Relaxed structures from a DFT study of S on N's site in InAl7N8 (Cm)

They can include metastable forms and reference structures, such as a clean host or a free molecule. Learned potentials proposed many of the starting structures, and made any amorphous part.

A periodic cell (Al28In4N31S, charge +1), relaxed in DD-RSH-CAM:
64
Lattice="-5.0701 6.3149 5.4776 5.0701 6.3149 -5.4776 -5.1002 6.3149 -5.4806" pbc="T T T"
Al -0.013 11.026 -8.164
N -0.729 9.458 -7.429
Al -2.617 9.439 -7.273
Al -2.51 12.628 -7.308
N -0.598 12.628 -7.298
Al -2.618 15.817 -7.272
N -2.931 6.313 -5.469
S 1.855 6.312 -5.452
Al -5.108 9.496 -5.456
N -3.182 9.47 -5.459
In 0.008 9.45 -5.477
N 2.115 9.518 -5.466
In -5.074 12.628 -5.494
N -2.971 12.628 -5.484
Al -5.108 15.76 -5.455
N -3.182 15.786 -5.458
Al -0.535 6.314 -5.447
Al -0.039 12.627 -5.444
Al -2.537 11.033 -4.576
Al -2.537 14.223 -4.576
Al -2.617 7.934 -4.484
N -5.756 10.949 -4.479
N -0.666 11.15 -4.482
N -5.756 14.306 -4.478
N -0.755 7.827 -4.435
N -5.683 8.025 -4.449
Al 2.651 8.136 -4.374
N -5.682 17.232 -4.449
N -3.182 11.015 -2.772
N -3.182 14.242 -2.772
N -3.192 4.714 -2.68
Al -0.028 4.749 -2.724
N 1.905 4.716 -2.676
Al -5.083 7.915 -2.687
N -3.192 7.912 -2.679
Al -0.028 7.878 -2.724
N 1.904 7.91 -2.676
Al -5.114 11.036 -2.739
Al -0.004 11.045 -2.748
Al -5.113 14.22 -2.739
Al -2.508 12.628 -2.116
N -0.704 6.313 -1.962
N -5.799 9.483 -1.951
N -0.657 12.628 -1.992
Al -7.647 12.628 -1.879
N -5.742 12.628 -1.859
N -0.58 3.15 -1.816
Al -2.49 3.154 -1.822
Al -2.595 6.313 -1.819
Al -2.491 9.473 -1.823
N -0.581 9.477 -1.815
N -3.157 6.314 0.022
N -2.956 9.423 0.011
In -5.063 9.491 -0.001
Al -2.529 4.774 0.944
Al -2.528 7.853 0.944
N -5.736 7.79 0.995
Al -7.687 11.007 0.993
N -5.824 11.115 1.042
Al -2.419 10.805 1.103
N -3.175 4.743 2.748
Al -5.074 7.896 2.729
N -3.175 7.884 2.748
In -5.069 6.314 5.468

A periodic cell (Al28In4N31S, charge -1), relaxed in DD-RSH-CAM:
64
Lattice="-5.0701 6.3149 5.4776 5.0701 6.3149 -5.4776 -5.1002 6.3149 -5.4806" pbc="T T T"
Al -0.023 11.039 -8.17
N -0.744 9.467 -7.418
Al -2.624 9.431 -7.256
Al -2.501 12.629 -7.271
N -0.593 12.629 -7.268
Al -2.624 15.827 -7.256
In 0.03 9.45 -5.484
N 2.126 9.508 -5.461
In -5.074 12.629 -5.462
N -2.969 12.629 -5.451
N -2.52 6.314 -5.353
Al -0.628 6.314 -5.396
S 1.798 6.314 -5.433
Al -5.103 9.428 -5.436
N -3.164 9.459 -5.432
Al -0.037 12.629 -5.419
Al -5.103 15.83 -5.436
N -3.164 15.799 -5.432
N -5.755 10.926 -4.494
Al -2.521 11.032 -4.542
N -0.647 11.132 -4.496
Al -2.521 14.227 -4.542
N -5.755 14.332 -4.494
Al -2.548 7.931 -4.447
N -0.674 7.885 -4.371
N -5.72 7.992 -4.421
Al 2.638 8.117 -4.353
N -5.72 17.267 -4.421
N -3.258 10.971 -2.774
N -3.258 14.287 -2.774
N -3.19 4.717 -2.657
Al -0.009 4.73 -2.677
Al -5.093 7.905 -2.692
N -3.191 7.912 -2.657
Al -0.009 7.898 -2.677
Al -5.167 11.031 -2.738
Al -0.029 11.093 -2.711
Al -5.167 14.227 -2.738
N 1.909 4.726 -2.631
N 1.909 7.903 -2.631
N -0.923 12.629 -2.213
Al -2.679 12.629 -2.145
N -0.698 6.314 -1.936
N -5.814 9.476 -1.941
N -5.751 12.629 -1.883
Al -2.498 3.145 -1.81
N -0.589 3.139 -1.79
Al -2.591 6.314 -1.803
Al -2.498 9.483 -1.81
N -0.589 9.49 -1.79
Al -7.751 12.629 -1.769
N -3.15 6.314 0.035
N -2.944 9.436 0.016
In -5.04 9.493 -0.007
Al -2.523 4.762 0.951
N -5.717 7.812 0.981
Al -2.523 7.867 0.951
Al -7.618 11.012 1.031
Al -2.432 10.826 1.125
N -5.744 11.059 1.107
N -3.174 4.726 2.732
N -3.174 7.902 2.732
Al -5.099 7.85 2.767
In -5.034 6.315 5.298

A periodic cell (Al28In4N31S, net moment 1 μB), relaxed in DD-RSH-CAM:
64
Lattice="-5.0701 6.3149 5.4776 5.0701 6.3149 -5.4776 -5.1002 6.3149 -5.4806" pbc="T T T"
Al -0.022 11.032 -8.172
N -0.734 9.457 -7.43
Al -2.619 9.435 -7.274
Al -2.507 12.628 -7.297
N -0.597 12.628 -7.286
Al -2.619 15.822 -7.274
S 1.806 6.313 -5.451
In 0.02 9.446 -5.486
Al -5.107 9.46 -5.454
N -3.172 9.468 -5.454
N 2.122 9.512 -5.473
In -5.074 12.628 -5.485
N -2.969 12.628 -5.476
Al -5.107 15.796 -5.453
N -3.173 15.788 -5.454
N -2.678 6.313 -5.437
Al -0.65 6.313 -5.434
Al -0.037 12.628 -5.438
Al -2.528 11.033 -4.568
Al -2.528 14.223 -4.568
Al -2.583 7.943 -4.471
N -5.753 10.935 -4.492
N -0.656 11.142 -4.495
N -5.753 14.321 -4.492
N -0.718 7.857 -4.405
N -5.704 8.009 -4.439
Al 2.642 8.121 -4.373
N -5.704 17.247 -4.439
N -3.208 10.997 -2.78
N -3.208 14.259 -2.78
N -3.194 4.715 -2.676
Al -0.018 4.742 -2.708
N 1.906 4.72 -2.66
Al -5.092 7.91 -2.694
N -3.194 7.911 -2.676
Al -0.018 7.884 -2.708
N 1.906 7.907 -2.66
Al -5.127 11.033 -2.748
Al -0.018 11.061 -2.739
Al -5.128 14.223 -2.748
Al -2.574 12.628 -2.129
N -0.762 12.628 -2.077
N -0.704 6.313 -1.955
N -5.804 9.484 -1.952
Al -7.658 12.628 -1.867
N -5.736 12.628 -1.891
Al -2.493 3.149 -1.825
N -0.585 3.147 -1.811
Al -2.595 6.313 -1.818
Al -2.493 9.477 -1.825
N -0.585 9.479 -1.811
N -3.152 6.313 0.022
N -2.948 9.43 0.005
In -5.05 9.495 -0.008
Al -2.523 4.765 0.938
Al -2.523 7.862 0.937
N -5.726 7.8 0.983
Al -7.653 10.998 1.007
Al -2.428 10.821 1.105
N -5.789 11.084 1.073
N -3.176 4.74 2.734
Al -5.088 7.88 2.739
N -3.175 7.887 2.734
In -5.031 6.314 5.399
